Relaxed structures: NaSrIn3P4

In NaSrIn3P4, every Na atom was replaced by Li or K. Each began in the structure of NaSrIn3P4, and the atoms and the lattice relaxed within its symmetry.

NaSrIn3P4 (P-43m), relaxed in PBEsol (VASP):
{"group": "P-43m", "cell": {"a": 6.259}, "sites": [["In", "3c", 0, 0.5, 0.5], ["Na", "1b", 0.5, 0.5, 0.5], ["P", "4e", 0.2607, 0.2607, 0.2607], ["Sr", "1a", 0, 0, 0]]}

NaSrIn3P4 (P-43m), relaxed in r2SCAN+D3(BJ) (VASP):
{"group": "P-43m", "cell": {"a": 6.258}, "sites": [["In", "3c", 0, 0.5, 0.5], ["Na", "1b", 0.5, 0.5, 0.5], ["P", "4e", 0.2615, 0.2615, 0.2615], ["Sr", "1a", 0, 0, 0]]}

LiSrIn3P4 (P-43m), relaxed in PBE (CP2K):
{"group": "P-43m", "cell": {"a": 6.239}, "sites": [["In", "3c", 0, 0.5, 0.5], ["Li", "1b", 0.5, 0.5, 0.5], ["P", "4e", 0.2673, 0.2673, 0.2673], ["Sr", "1a", 0, 0, 0]]}

KSrIn3P4 (P-43m), relaxed in PBE (Quantum ESPRESSO):
{"group": "P-43m", "cell": {"a": 6.504}, "sites": [["In", "3c", 0, 0.5, 0.5], ["K", "1b", 0.5, 0.5, 0.5], ["P", "4e", 0.2545, 0.2545, 0.2545], ["Sr", "1a", 0, 0, 0]]}

KSrIn3P4 (P-43m), relaxed in r2SCAN+D3(BJ) (VASP):
{"group": "P-43m", "cell": {"a": 6.437}, "sites": [["In", "3c", 0, 0.5, 0.5], ["K", "1b", 0.5, 0.5, 0.5], ["P", "4e", 0.2548, 0.2548, 0.2548], ["Sr", "1a", 0, 0, 0]]}
